Relaxed structures: amorphous SiO2/HfO2 with an oxide layer of 75% B and 25% Sc

Each slab has the added oxide between SiO2 below and HfO2 above. Learned potentials melted, quenched and relaxed it. DFT then relaxed only its middle, for up to 12 steps.

A slab (B6Hf24O108Sc2Si24), relaxed in r2SCAN:
164
Lattice="10.5 0 0 0 10.5 0 0 0 30" pbc="T T F"
O 4.485 0.013 5.46
O 4.401 7.62 5.522
O 4.502 2.638 6.006
O 2.312 8.982 6.1
Si 3.951 9.093 6.059
O 3.802 5.15 6.202
Si 5.057 1.201 6.457
O 6.688 1.162 6.622
O 2.048 3.235 6.834
Si 4.222 6.594 6.803
Si 3.596 3.694 6.85
O 0.42 6.954 7.237
Si 1.615 8.083 7.309
O 8.996 0.065 7.509
O 10.227 4.294 7.459
O 5.656 6.439 7.545
O 4.698 9.013 7.522
O 8.428 6.353 7.735
O 2.917 7.122 7.718
Si 7.608 0.792 7.938
Si 0.862 3.185 7.934
O 4.47 0.941 7.974
Si 9.959 5.845 7.976
O 0.477 1.61 8.117
O 0.916 9.347 8.11
Si 10.395 0.1 8.371
O 4.059 3.789 8.398
Si 6.963 6.134 8.438
O 6.933 4.547 8.728
Si 5.059 10.08 8.67
O 8.03 2.126 8.809
O 6.671 10.283 8.837
O 1.39 3.783 9.361
O 10.13 5.656 9.625
Si 7.266 3.337 9.71
Si 4.385 3.437 9.936
O 6.876 6.761 9.916
O 9.817 10.389 9.863
O 5.831 2.712 10.144
O 4.727 9.884 10.273
Si 0.802 4.851 10.437
O 4.41 4.897 10.627
O 3.304 2.539 10.734
O 1.936 5.938 10.679
O 1.165 1.073 11.083
O 7.791 4.38 11.055
Si 10.097 0.663 11.245
Si 7.337 6.046 11.318
O 9.139 1.92 11.521
Si 3.301 5.688 11.479
Si 1.974 2.349 11.605
O 0.858 3.607 11.587
O 7.203 9.823 11.624
Si 5.593 10.008 11.695
O 8.48 7.01 11.9
O 3.791 7.137 11.857
O 6.15 6.233 12.413
O 10.074 9.978 12.387
O 5.241 0.901 12.505
O 10.361 5.462 12.649
Sc 9.491 3.531 12.67
O 3.007 4.781 12.802
Hf 8.332 8.732 12.839
O 5.191 8.867 12.779
Si 4.997 7.275 12.94
O 2.31 2.072 13.164
O 0.02 8.074 13.671
B 10.476 9.637 13.819
Si 0.172 6.464 13.852
O 10.349 2.335 14.021
Si 5.348 1.244 14.082
B 2.64 5.103 14.064
Si 1.222 1.587 14.294
O 8.285 4.098 14.306
O 1.783 6.254 14.304
O 1.144 10.378 14.312
O 4.49 6.755 14.358
O 7.244 8.366 14.43
O 9.288 9.875 14.528
O 5.553 2.824 14.577
O 6.79 0.762 14.722
O 4.082 0.845 14.98
O 9.74 5.916 15.115
O 3.045 4.485 15.171
B 8.92 4.839 15.296
O 1.951 1.806 15.721
Hf 7.409 2.641 15.656
Hf 3.184 7.14 15.813
O 3.935 8.886 15.838
Hf 7.703 9.688 15.805
Sc 3.808 2.775 15.892
Hf 2.555 10.228 16.191
O 8.557 1.218 16.476
O 1.573 8.302 16.542
O 8.65 4.322 16.553
O 8.924 8.647 17.084
O 6.242 2.774 17.255
O 3.82 6.128 17.421
O 1.218 5.395 17.474
O 6.43 9.461 17.525
O 0.88 0.119 17.637
O 3.554 0.722 17.666
O 3.087 3.487 17.717
O 0.39 2.74 17.808
Si 2.699 5.043 17.974
Hf 0.326 8.543 18.105
Hf 9.499 1.219 18.254
Hf 9.921 4.674 18.271
B 6.269 2.08 18.459
Hf 2.034 1.83 18.61
O 6.48 6.713 18.621
Hf 7.675 8.368 18.692
O 7.098 1.052 18.769
O 3.811 8.678 18.86
O 9.979 6.871 18.951
Hf 5.118 10.409 19.158
O 5.157 2.097 19.292
O 8.898 2.838 19.254
B 6.815 5.445 19.263
O 9.287 9.891 19.306
O 8.146 5.257 19.48
O 5.694 4.807 19.643
O 2.953 5.462 19.555
Hf 4.556 6.812 19.608
O 1.442 8.772 19.724
O 0.379 4.402 19.973
B 2.844 8.994 19.96
O 0.598 1.363 20.079
O 6.125 8.947 20.121
O 2.894 2.694 20.296
O 3.149 10.446 20.306
O 8.371 8.002 20.616
Hf 9.857 2.874 21.02
O 3.213 8.014 21.019
Hf 2.072 4.543 21.215
Hf 9.544 6.347 21.172
Hf 4.792 2.752 21.258
O 5.416 6.653 21.398
Hf 9.404 9.756 21.423
O 5.585 0.777 21.5
O 1.041 6.147 21.644
Hf 1.944 1.056 21.879
O 9.134 4.481 21.926
O 9.093 1.313 22.022
Hf 6.806 8.099 21.961
O 1.192 2.984 22.052
O 6.614 3.188 22.217
O 3.826 4.608 22.154
O 0.659 10.111 22.183
O 10.072 8.022 22.431
Hf 1.663 8.18 22.434
O 7.749 9.779 22.578
O 3.66 1.799 22.703
O 7.87 6.521 22.667
Hf 7.382 1.437 23.137
O 2.78 9.913 23.135
Hf 4.7 10.364 23.116
Hf 4.468 6.321 23.177
O 5.266 8.392 23.287
Hf 7.506 4.564 23.352
O 2.713 7.053 23.679
O 5.852 5.323 24.151
O 5.94 0.745 24.307
O 8.105 2.908 24.256

A slab (B6Hf24O108Sc2Si24), relaxed in r2SCAN:
164
Lattice="10.5 0 0 0 10.5 0 0 0 29" pbc="T T F"
O 0.985 2.749 5.401
O 1.237 5.369 5.527
O 4.037 5.784 5.599
O 2.121 0.061 5.775
O 10.129 0.573 5.776
O 2.299 7.861 5.753
O 9.185 4.072 5.983
Si 1.067 1.28 6.11
Si 0.334 4.105 6.098
O 6.572 4.59 6.086
Si 2.515 6.272 6.075
O 6.233 7.219 6.146
O 8.583 8.67 6.08
O 7.373 2.01 6.163
Si 5.492 5.781 6.412
Si 7.741 3.559 6.614
Si 1.964 9.177 6.65
O 6.373 9.893 6.62
Si 9.562 9.841 6.688
Si 7.108 8.425 6.779
Si 7.122 0.737 7.178
O 0.416 9.106 7.2
O 8.574 0.166 7.705
O 1.441 1.63 7.679
O 0.587 4.054 7.699
O 2.531 6.176 7.693
O 5.068 5.57 7.973
O 2.905 9.26 7.976
O 3.155 3.699 8.243
O 7.752 3.458 8.27
O 7.347 8.009 8.338
O 6.284 1.317 8.434
Si 1.657 3.068 8.415
Si 3.575 5.255 8.527
Si 6.786 2.64 9.288
Si 2.798 9.227 9.57
O 4.179 8.443 9.89
Si 7.845 8.361 9.874
O 1.388 2.636 9.957
O 5.677 3.555 10
O 2.75 0.248 10.106
O 1.504 8.395 10.114
O 3.661 5.191 10.167
O 9.364 7.915 10.315
O 7.808 9.943 10.254
O 7.76 2.113 10.436
O 6.66 7.621 10.729
Si 2.336 1.631 10.845
Si 4.422 3.943 10.983
Si 8.177 0.753 11.131
O 3.632 2.523 11.123
Si 0.282 8.087 11.141
Si 5.205 8.236 11.103
O 9.739 0.882 11.423
O 5.473 9.707 11.704
O 0.514 6.687 11.948
O 1.64 1.159 12.236
O 4.416 7.379 12.196
O 0.314 9.248 12.29
O 4.691 4.348 12.511
Si 0.262 0.361 12.558
O 7.407 0.729 12.573
B 1.174 6.197 13.034
Si 6.227 10.237 13.006
O 0.744 5.015 13.63
O 2.269 6.812 13.578
Si 3.753 7.448 13.65
O 8.686 4.039 13.736
O 5.06 0.44 13.877
O 6.841 9.03 13.913
O 10.303 0.721 14.058
O 3.687 8.963 14.268
B 7.598 3.715 14.545
Sc 4.614 4.26 14.472
Si 9.994 4.552 14.553
O 4.691 6.541 14.581
B 4.236 10.153 14.64
O 6.602 4.624 14.81
O 7.578 2.497 15.137
B 7.38 9.145 15.183
O 9.429 5.904 15.28
Hf 9.159 1.388 15.513
O 4.147 2.544 15.595
O 8.003 10.272 15.621
O 10.319 3.375 15.662
O 4.066 0.119 15.917
Sc 6.019 6.275 16.01
O 7.186 8.101 16.043
B 4.471 1.401 16.242
O 4.433 4.966 16.43
O 0.209 8.015 16.381
Si 10.045 6.59 16.597
O 0.543 5.494 17.309
O 5.071 1.629 17.48
O 9.718 1.602 17.47
Hf 4.171 3.528 17.749
O 8.81 6.8 17.707
O 5.659 7.119 17.834
O 2.19 2.749 17.878
Hf 0.211 3.461 17.892
O 2.314 10.123 17.854
O 2.379 7.531 17.955
O 5.742 9.697 17.964
Hf 7.478 8.636 18.147
Hf 0.737 8.854 18.146
O 9.29 9.522 18.094
O 6.171 4.152 18.309
Hf 3.959 8.829 18.323
O 8.744 4.037 18.379
B 7.418 3.788 19.054
O 3.77 5.022 19.139
Hf 9.329 0.722 19.328
Hf 5.702 0.835 19.337
Hf 2.244 1.122 19.311
Hf 5.659 5.932 19.444
Hf 2.074 6.126 19.357
Hf 9.206 5.824 19.472
O 7.36 2.443 19.64
O 0.518 4.83 19.631
O 7.479 10.336 19.562
O 0.379 2.267 19.706
O 0.39 7.473 19.698
O 0.597 10.294 19.669
O 3.958 10.281 19.712
O 4.037 2.318 19.753
O 7.434 7.464 19.79
O 4.034 7.503 19.866
O 7.433 4.908 20.044
O 2.196 1.163 21.448
O 5.705 1.166 21.446
O 9.207 1.166 21.441
O 2.194 6.415 21.45
O 5.704 6.42 21.446
O 9.201 6.419 21.452
O 2.199 3.687 21.648
O 5.702 3.691 21.638
O 9.2 3.693 21.639
O 2.209 8.94 21.645
O 5.709 8.943 21.636
O 9.212 8.941 21.644
Hf 0.448 2.573 21.931
Hf 3.952 2.575 21.933
Hf 7.453 2.575 21.927
Hf 0.458 7.823 21.938
Hf 3.958 7.826 21.931
Hf 7.458 7.826 21.932
Hf 2.2 5.158 23.033
Hf 5.703 5.16 23.027
Hf 9.2 5.159 23.033
Hf 2.209 10.409 23.033
Hf 5.711 10.408 23.028
Hf 9.211 10.411 23.029
O 0.453 1.197 23.402
O 3.955 1.2 23.401
O 7.462 1.2 23.396
O 0.452 6.448 23.41
O 3.951 6.45 23.399
O 7.449 6.452 23.405
O 0.446 4.006 23.46
O 3.954 4.01 23.458
O 7.45 4.009 23.456
O 0.463 9.256 23.465
O 3.964 9.258 23.46
O 7.458 9.259 23.457

A slab (B6Hf24O108Sc2Si24), relaxed in r2SCAN:
164
Lattice="10.5 0 0 0 10.5 0 0 0 29" pbc="T T F"
O 3.092 10.142 5.44
O 5.09 1.649 5.458
O 2.459 2.173 5.473
O 7.808 2.2 5.722
O 2.63 7.328 5.747
Si 3.602 1.123 5.943
O 10.441 2.784 6.037
O 6.095 4.151 5.984
O 2.141 4.635 6.131
O 9.418 0.23 6.201
Si 6.279 2.517 6.174
O 0.182 6.115 6.193
Si 3.26 8.761 6.29
Si 1.507 3.139 6.37
Si 9.194 1.832 6.499
Si 1.749 6.162 6.523
O 4.846 8.746 6.514
O 8.343 5.433 6.63
O 9.32 8.074 6.757
O 6.265 6.781 6.93
Si 6.777 5.261 6.974
Si 9.443 6.507 7.129
O 7.219 9.412 7.052
Si 8.832 9.543 7.153
Si 6.088 8.315 7.42
O 3.617 1.126 7.574
O 6.202 2.205 7.773
O 2.619 8.9 7.768
O 1.699 2.822 7.965
O 8.988 1.961 8.124
O 1.749 6.509 8.131
O 6.53 4.688 8.474
Si 3.077 2.262 8.601
O 4.138 3.494 8.701
O 9.324 9.931 8.652
O 9.465 6.393 8.76
Si 2.61 7.685 8.843
Si 5.746 3.326 8.851
O 5.972 8.357 9.053
O 3.969 6.852 9.156
Si 9.057 0.884 9.341
O 9.852 4.059 9.786
O 2.877 1.776 10.146
Si 9.692 5.622 10.127
Si 5.197 7.379 10.084
O 7.708 0.735 10.218
O 1.907 8.249 10.188
O 10.203 1.464 10.34
O 6.162 2.81 10.313
O 5.936 6.154 10.844
Si 10.312 2.983 10.902
O 0.495 6.176 10.877
Si 6.522 1.423 11.066
O 8.48 5.857 11.15
O 5.25 0.45 11.173
O 4.725 8.343 11.238
O 1.287 3.401 11.362
Si 1.295 7.441 11.438
Si 2.651 2.537 11.604
Si 7.107 5.91 11.949
O 3.922 3.457 12.031
O 9.248 3.2 12.114
Si 4.714 9.698 12.067
O 2.511 6.792 12.329
O 0.33 8.293 12.444
O 7.03 1.833 12.572
O 6.806 4.389 12.64
O 3.242 9.771 12.653
O 2.264 1.647 12.891
Si 7.898 3.135 12.973
O 7.109 6.904 13.182
O 5.772 9.594 13.291
B 2.24 6.211 13.519
Hf 4.664 4.244 13.696
O 2.896 5.163 14.043
Si 0.366 8.202 14.069
Hf 2.624 0.276 14.245
O 1.163 6.711 14.303
O 8.366 3.215 14.515
B 5.451 9.668 14.605
O 1.181 9.444 14.693
O 4.491 2.79 14.87
O 9.487 8.144 14.921
B 9.343 4.138 14.97
O 9.082 5.459 14.977
Sc 7.666 6.87 15.059
O 4.385 10.323 15.109
O 5.88 5.241 15.18
O 0.057 3.648 15.405
O 6.34 8.938 15.406
O 2.149 1.538 15.895
O 9.387 0.327 15.97
Hf 1.357 5.538 16.182
O 3.17 6.52 16.22
Hf 0.108 1.714 16.483
B 6.154 5.006 16.497
Hf 3.687 2.63 16.694
B 6.765 9.318 16.653
Hf 9.906 9.074 16.843
O 2.462 4.041 16.953
O 7.153 5.85 17.021
O 0.846 7.659 16.958
O 7.798 8.462 17.047
O 5.609 4.005 17.301
B 3.71 6.942 17.342
O 6.328 10.355 17.38
O 5.002 7.393 17.594
O 0.761 0.044 17.681
O 0.198 5.369 17.735
O 9.792 2.627 17.972
O 3.884 1.348 18.302
O 2.946 6.934 18.555
Hf 7.626 7.005 18.682
O 9.439 7.885 18.711
Hf 0.842 7.214 19.003
Hf 5.517 0.329 19.123
Sc 6.67 3.982 19.133
Hf 2.097 0.334 19.155
Hf 10.312 4.039 19.236
O 8.501 4.994 19.25
O 3.9 9.572 19.414
Hf 4.555 7.708 19.547
O 6.434 8.757 19.632
O 6.47 2.038 19.684
O 1.381 2.063 19.748
O 6.167 5.89 19.69
O 1.386 9.012 19.783
O 1.184 5.452 19.884
O 5.208 0.309 21.417
O 10.459 0.314 21.405
O 5.204 3.804 21.419
O 10.454 3.809 21.405
O 5.205 7.3 21.418
O 10.456 7.311 21.407
O 2.488 0.308 21.601
O 7.736 0.307 21.61
O 2.484 3.813 21.603
O 7.731 3.804 21.618
O 2.486 7.311 21.603
O 7.734 7.306 21.613
Hf 1.37 2.06 21.884
Hf 6.62 2.054 21.905
Hf 1.369 5.561 21.887
Hf 6.619 5.555 21.905
Hf 1.371 9.061 21.887
Hf 6.623 9.056 21.901
Hf 3.954 0.307 22.997
Hf 9.212 0.308 22.996
Hf 3.953 3.808 22.999
Hf 9.211 3.805 22.997
Hf 3.953 7.307 22.999
Hf 9.21 7.307 22.997
O 0.007 2.06 23.362
O 2.807 2.059 23.413
O 5.249 2.054 23.377
O 8.064 2.054 23.43
O 0.005 5.558 23.363
O 2.807 5.561 23.418
O 5.25 5.553 23.378
O 8.065 5.558 23.427
O 0.005 9.062 23.361
O 2.806 9.059 23.421
O 5.249 9.057 23.368
O 8.063 9.058 23.427

A slab (B6Hf24O108Sc2Si24), relaxed in r2SCAN:
164
Lattice="10.5 0 0 0 10.5 0 0 0 29" pbc="T T F"
O 4.387 8.602 5.386
O 2.157 7.042 5.526
O 7.006 9.18 5.551
O 1.742 9.541 5.604
O 4.971 0.527 5.796
O 9.665 8.575 5.814
Si 2.89 8.423 5.962
Si 5.517 9.542 6.103
O 5.868 2.868 6.241
O 10.315 5.756 6.206
O 10.125 0.453 6.334
O 2.182 4.626 6.266
O 7.888 6.806 6.31
O 8.047 4.34 6.41
Si 8.16 8.385 6.385
Si 0.329 9.527 6.424
O 3.144 2.26 6.549
Si 1.388 6 6.503
Si 4.702 1.822 6.707
O 0.4 2.81 6.724
Si 8.85 5.644 6.875
Si 1.938 3.24 7.029
Si 7.188 3.207 7.132
Si 9.874 1.693 7.306
O 8.286 2.009 7.288
O 3.113 8.473 7.579
O 5.635 9.435 7.716
O 1.496 6.551 8.035
O 8.072 8.752 7.979
O 0.643 9.047 7.962
O 4.987 1.571 8.3
O 8.966 5.626 8.498
Si 1.843 8.073 8.503
O 1.97 3.516 8.614
O 6.578 3.609 8.602
O 10.328 1.296 8.79
Si 6.776 9.222 8.843
Si 5.387 2.817 9.316
O 4.286 3.961 9.576
O 6.851 0.039 9.815
O 9.917 3.611 9.813
Si 2.774 3.588 10.02
Si 9.086 4.981 9.953
O 6.635 8.066 9.985
O 1.998 8.036 10.085
Si 10.002 2.048 10.175
O 5.903 2.245 10.726
O 2.444 10.466 10.707
O 8.559 1.593 10.807
O 7.769 4.744 10.838
O 10.099 5.985 10.796
O 3.002 2.256 10.908
O 2.126 4.795 10.879
Si 7.026 1.133 11.004
O 0.429 1.524 11.326
B 3.122 0.961 11.353
Si 1.986 9.039 11.365
Si 6.981 8.384 11.565
Si 0.895 5.368 11.733
O 8.418 9.161 11.786
O 0.477 9.144 11.978
O 5.681 9.101 12.153
Sc 9.793 0.285 12.32
O 7.407 7.019 12.319
O 3.965 0.626 12.4
Sc 9.676 7.469 12.38
O 3.117 8.634 12.434
O 7.005 0.906 12.635
O 0.288 4.167 12.64
O 1.01 6.672 12.639
Hf 7.27 5.008 12.71
Si 4.344 9.586 12.938
O 5.278 5.29 13.327
O 7.171 3.149 13.392
O 9.044 5.53 13.484
B 6.801 1.869 13.649
B 10.154 4.704 13.763
O 10.451 1.042 13.961
B 4.231 5 13.971
O 4.588 9.427 14.499
O 3.195 4.705 14.605
O 6.266 1.476 14.842
O 0.097 4.527 14.98
Si 1.033 0.924 15.121
O 2.117 10.252 15.056
O 9.521 9.369 15.225
O 1.747 2.257 15.664
B 9.354 0.052 15.971
Hf 1.713 4.282 16.095
O 0.534 7.178 16.065
O 8.299 7.256 16.212
Si 9.708 8.044 16.173
O 8.153 0.53 16.264
Hf 3.657 9.783 16.251
Si 6.615 1.06 16.39
O 0.017 0.66 16.478
O 5.662 10.352 16.957
O 2.379 5.699 17.318
O 6.525 2.308 17.398
O 0.204 3.54 17.483
O 2.93 0.567 17.616
O 2.884 8.501 17.617
O 2.849 3.288 17.656
O 9.902 8.656 17.708
Hf 1.398 1.889 17.934
Hf 7.895 6.843 18.105
Hf 1.137 7.042 18.105
O 5.986 7.751 18.151
O 7.044 5.13 18.25
O 9.731 6.066 18.431
B 4.945 7.202 18.911
Hf 6.548 3.438 19.019
O 4.487 5.961 18.959
O 7.99 0.179 19.145
O 0.928 0.329 19.222
Hf 3.092 4.523 19.219
Hf 6.233 9.685 19.235
Hf 10.158 4.28 19.285
Hf 2.821 9.765 19.293
Hf 9.695 9.737 19.389
O 4.64 0.18 19.558
O 1.332 5.54 19.578
O 1.238 2.941 19.741
O 8.397 3.13 19.728
O 8.174 8.148 19.722
O 1.212 8.319 19.733
O 4.683 3.235 19.753
O 4.508 8.193 19.788
O 2.942 4.188 21.403
O 6.444 4.184 21.402
O 9.941 4.187 21.401
O 2.949 9.433 21.398
O 6.443 9.436 21.401
O 9.95 9.438 21.397
O 2.945 1.659 21.589
O 6.44 1.659 21.593
O 9.942 1.662 21.595
O 2.943 6.908 21.599
O 6.447 6.906 21.59
O 9.939 6.91 21.596
Hf 1.193 2.777 21.881
Hf 4.692 2.779 21.884
Hf 8.191 2.776 21.884
Hf 1.192 8.024 21.881
Hf 4.696 8.024 21.882
Hf 8.192 8.026 21.881
Hf 2.945 0.189 22.98
Hf 6.441 0.191 22.984
Hf 9.944 0.189 22.982
Hf 2.94 5.438 22.989
Hf 6.443 5.44 22.986
Hf 9.938 5.439 22.987
O 8.197 9.399 23.349
O 1.197 1.335 23.405
O 4.69 1.34 23.412
O 8.191 1.339 23.411
O 1.19 4.143 23.357
O 4.689 4.146 23.358
O 8.19 4.146 23.357
O 1.186 6.585 23.411
O 4.695 6.588 23.409
O 8.188 6.591 23.416
O 1.197 9.393 23.353
O 4.696 9.396 23.355

A slab (B6Hf24O108Sc2Si24), relaxed in r2SCAN:
164
Lattice="10.5 0 0 0 10.5 0 0 0 28" pbc="T T F"
O 2.104 0.169 5.138
O 1.002 2.716 5.075
O 2.278 7.878 5.097
O 9.487 4.816 5.192
O 1.642 5.239 5.204
O 3.65 2.209 5.34
O 10.461 9.365 5.4
Si 0.465 4.179 5.617
Si 2.14 1.703 5.69
Si 1.547 9.244 5.679
O 7.857 9.764 5.746
O 6.905 5.936 5.84
O 4.192 6.049 5.782
Si 2.596 6.413 5.802
O 9.032 7.354 5.783
O 5.622 3.816 5.939
O 6.033 1.217 6.112
Si 8.516 5.862 6.053
Si 9.152 8.893 6.211
Si 4.952 2.414 6.288
Si 5.515 5.344 6.455
Si 6.982 0.121 6.814
O 0.287 3.91 7.207
O 2.01 1.713 7.326
O 1.738 9.137 7.282
O 2.138 6.531 7.357
O 8.753 5.523 7.617
O 6.092 9.52 7.644
O 8.085 0.843 7.798
O 4.447 2.524 7.838
O 9.304 9.105 7.847
O 5.449 5.414 8.091
O 3.814 0.083 8.206
Si 2.284 7.912 8.179
Si 9.769 4.477 8.308
Si 3.244 1.565 8.368
O 3.886 8.082 8.428
Si 4.805 9.402 8.615
Si 8.771 10.261 8.862
O 0.209 5.449 9.299
O 9.073 3.494 9.362
O 7.328 6.678 9.354
Si 6.043 5.668 9.535
O 1.461 7.76 9.561
O 9.794 0.492 9.84
O 2.681 1.855 9.805
O 7.841 9.333 9.855
O 6.272 4.194 10.129
O 5.187 9.535 10.197
Si 0.474 6.688 10.264
Si 7.972 7.799 10.306
O 5.661 1.561 10.497
O 5.133 6.491 10.595
O 9.558 7.497 10.642
Si 9.082 3.513 11.026
Si 6.239 2.927 11.136
Si 5.191 0.22 11.327
Si 10.193 0.864 11.386
Si 2.514 1.452 11.358
O 10.235 2.482 11.51
O 7.779 2.678 11.497
O 1.24 0.482 11.584
O 9.171 4.952 11.695
O 1.048 6.365 11.765
O 7.277 7.502 11.78
O 3.71 0.519 11.865
O 2.504 2.965 11.961
Si 5.751 6.847 12.06
O 9.24 0.095 12.427
O 5.452 3.22 12.515
O 6.109 10.43 12.595
Sc 9.248 6.669 12.759
O 4.84 7.904 12.837
O 5.76 5.504 12.918
B 1.961 3.244 13.163
Si 1.583 6.153 13.319
B 5.876 4.212 13.379
B 8.764 9.911 13.526
O 1.911 4.588 13.633
O 2.826 7.064 13.691
B 4.138 7.39 13.922
O 9.398 8.742 13.913
O 1.547 2.302 14.005
O 8.014 6.136 14.044
B 6.353 10.482 13.969
O 0.312 6.621 14.203
O 7.7 10.341 14.262
O 6.393 3.93 14.588
O 5.425 0.103 14.948
O 4.731 7.193 15.094
Hf 7.941 4.912 15.468
O 9.826 4.085 15.624
Sc 1.419 3.31 15.662
Hf 9.972 7.969 15.766
O 8.787 6.579 16.487
O 3.156 3.201 16.681
O 8.953 9.373 16.733
O 0.951 9.034 16.762
O 0.953 1.864 16.921
B 10.147 4.6 16.89
O 0.926 5.114 16.939
O 6.507 5.378 16.915
O 6.437 8.889 16.912
O 8.668 1.815 16.997
Hf 5.267 7.208 16.99
Hf 5.152 10.487 16.969
O 5.784 1.976 17.154
Hf 10.057 0.449 17.415
O 3.925 8.613 17.443
Hf 4.953 3.849 17.503
O 3.956 5.743 17.553
O 9.224 4.453 17.88
O 3.427 0.44 17.959
Hf 2.206 9.078 18.344
Hf 2.359 2.095 18.442
Hf 7.41 1.85 18.467
Hf 2.253 5.314 18.543
Hf 7.787 8.968 18.5
Hf 7.914 5.792 18.583
O 6.268 0.119 18.838
O 1.058 0.255 18.947
O 6.569 3.745 18.932
O 1.576 7.201 18.898
O 6.329 7.21 18.891
O 8.941 7.403 18.93
O 8.822 0.216 18.962
O 3.762 3.606 19.038
O 1.144 3.683 19.054
O 2.29 1.974 20.62
O 7.537 1.97 20.608
O 2.293 5.471 20.627
O 7.54 5.477 20.611
O 2.29 8.967 20.62
O 7.538 8.968 20.615
O 5.01 1.962 20.808
O 10.265 1.972 20.81
O 5.015 5.465 20.817
O 10.266 5.469 20.814
O 5.013 8.963 20.815
O 10.265 8.97 20.808
Hf 0.881 0.219 21.1
Hf 6.127 0.215 21.097
Hf 0.883 3.72 21.109
Hf 6.126 3.714 21.092
Hf 0.884 7.22 21.105
Hf 6.132 7.215 21.102
Hf 3.546 1.962 22.205
Hf 8.793 1.969 22.194
Hf 3.549 5.462 22.21
Hf 8.793 5.469 22.197
Hf 3.546 8.961 22.206
Hf 8.796 8.969 22.197
O 2.254 0.219 22.572
O 4.697 0.211 22.63
O 7.502 0.225 22.566
O 9.943 0.219 22.623
O 2.254 3.714 22.584
O 4.697 3.709 22.627
O 7.501 3.721 22.56
O 9.941 3.718 22.63
O 2.254 7.221 22.582
O 4.697 7.211 22.633
O 7.503 7.22 22.576
O 9.943 7.221 22.623

A slab (B6Hf24O108Sc2Si24), relaxed in r2SCAN:
164
Lattice="10.5 0 0 0 10.5 0 0 0 29" pbc="T T F"
O 3.56 4.599 5.383
O 1.228 3.155 5.586
O 6.222 5.467 5.637
O 5.62 2.829 5.71
O 1.014 5.761 5.736
O 0.452 0.403 5.981
Si 5.069 4.354 6.03
Si 2.032 4.522 6.035
O 6.392 0.08 6.094
O 8.871 6.285 6.051
O 6.923 8.059 6.159
O 0.21 8.219 6.241
Si 7.275 6.494 6.392
Si 0.953 1.858 6.547
Si 10.4 6.647 6.537
Si 6.131 1.59 6.661
Si 10.399 9.663 6.913
Si 7.186 9.444 6.973
O 8.786 9.761 7.084
O 2.431 1.623 7.156
O 7.603 1.926 7.221
O 10.278 2.245 7.601
O 4.848 4.446 7.636
O 2.263 4.556 7.647
O 5.017 1.381 7.815
O 8.531 4.134 7.976
O 7.056 6.276 7.984
Si 8.781 2.547 8.108
O 0.083 6.417 8.147
Si 3.51 1.493 8.349
O 0.661 9.747 8.359
O 6.623 9.384 8.508
Si 3.548 4.322 8.606
Si 7.683 5.137 8.915
O 3.064 0.186 9.158
O 3.448 2.837 9.253
O 0.188 3.942 9.539
Si 10.398 5.552 9.507
Si 1.503 10.445 9.6
O 8.427 2.175 9.665
O 6.334 4.757 9.736
O 8.834 5.717 9.92
O 1.029 1.466 10.007
O 3.737 5.296 9.965
O 5.494 7.397 9.982
Si 6.433 8.782 10.017
O 1.12 6.108 10.437
Si 5.426 5.881 10.485
Si 0.643 2.876 10.7
O 7.832 8.455 10.737
O 1.469 9.473 10.853
O 5.665 9.891 10.891
Si 2.316 5.294 11.133
Si 8.348 2.284 11.325
O 1.888 3.755 11.393
O 9.918 2.558 11.706
O 5.099 1.761 11.823
O 7.595 0.948 11.869
O 7.508 3.562 11.88
O 5.824 5.689 12.007
Si 6.037 0.453 12.065
O 3.134 6.145 12.167
Si 8.512 8.38 12.244
O 9.774 9.431 12.239
Si 0.873 9.283 12.375
O 8.986 6.893 12.621
Si 6.487 4.409 12.815
O 1.222 7.758 12.815
B 4.585 2.402 12.96
O 5.17 3.599 13.295
Si 2.641 7.212 13.333
O 1.609 10.28 13.391
O 7.525 8.696 13.48
O 5.567 10.378 13.52
O 3.689 8.38 13.557
O 3.636 1.827 13.696
O 7.193 4.98 14.149
Hf 3.521 10.358 14.086
O 9.05 2.058 14.515
Sc 8.418 6.885 14.497
O 2.449 6.195 14.563
O 9.791 5.09 14.723
O 6.383 7.247 15.3
Hf 6.491 9.317 15.402
Sc 8.553 3.657 15.468
O 10.367 7.185 15.594
B 10.438 5.802 15.654
O 6.874 0.925 15.817
B 3.047 6.062 15.767
O 8.403 9.359 15.805
Hf 9.128 0.745 15.905
O 4.165 10.085 15.899
Hf 5.983 5.454 16.046
O 6.493 3.301 16.082
O 3.932 5.049 16.056
O 0.55 0.567 16.377
B 6.311 1.992 16.446
O 7.952 5.469 16.663
O 0.481 5.284 16.805
O 2.755 6.9 16.801
O 8.947 2.29 17.219
B 1.448 0.132 17.273
Hf 0.764 7.542 17.462
O 6.001 9.114 17.498
O 5.577 1.722 17.599
O 2.49 0.955 17.75
O 1.459 9.35 17.716
O 5.443 6.217 17.791
Hf 4.42 10.451 17.94
O 1.845 3.935 18.194
B 0.785 4.895 18.238
Hf 3.437 5.492 18.333
O 9.563 7.372 18.317
Hf 8.456 5.779 18.562
O 1.409 6.1 18.847
O 10.065 4.482 18.897
O 4.172 3.796 19.094
O 7.497 3.965 19.143
Hf 9.154 2.574 19.242
Hf 5.596 7.794 19.197
Hf 2.41 2.356 19.281
O 4.2 9.185 19.333
Hf 5.898 2.764 19.388
O 4.174 1.348 19.715
O 7.522 1.461 19.744
O 0.498 1.727 19.657
O 4.071 6.577 19.806
O 7.301 6.766 19.776
O 2.265 2.647 21.417
O 5.768 2.651 21.414
O 9.259 2.654 21.418
O 2.281 7.897 21.41
O 5.775 7.9 21.41
O 9.267 7.901 21.416
O 2.27 0.121 21.606
O 5.774 0.125 21.605
O 9.272 0.124 21.608
O 2.274 5.369 21.609
O 5.774 5.372 21.612
O 9.273 5.375 21.62
Hf 0.521 1.237 21.899
Hf 4.022 1.239 21.894
Hf 7.522 1.243 21.897
Hf 0.526 6.485 21.899
Hf 4.025 6.488 21.896
Hf 7.522 6.491 21.902
Hf 2.271 3.901 23.002
Hf 5.77 3.901 23.002
Hf 9.269 3.902 23.006
Hf 2.276 9.15 22.995
Hf 5.775 9.153 22.994
Hf 9.273 9.154 23
O 0.515 2.605 23.372
O 4.021 2.607 23.369
O 7.515 2.609 23.375
O 0.525 5.047 23.432
O 4.019 5.051 23.427
O 7.52 5.052 23.431
O 0.53 7.856 23.366
O 4.029 7.858 23.367
O 7.519 7.86 23.374
O 0.523 10.296 23.425
O 4.023 10.3 23.419
O 7.525 10.303 23.422
